Relaxed surfaces of Ta3C2In2 (P-3m1)

Miller indices refer to the conventional cell with roughly a = 3.1 Å, c = 12.7 Å. A slab's termination, or an adsorbate's site, needn't be the most stable one. Unless it was free, the lattice is the bulk crystal's, which may come from another functional.

A (0001) slab (2 C, 2 In and 3 Ta atoms), relaxed in r2SCAN:
7
Lattice="3.1599 0 0 -1.5799 2.7366 0 0 0 24.6855" pbc="T T F"
In 0 0 7.353
Ta 0 1.824 9.837
C 1.58 0.912 11.037
Ta 0 0 12.343
C 0 1.824 13.648
Ta 1.58 0.912 14.849
In 0 0 17.333
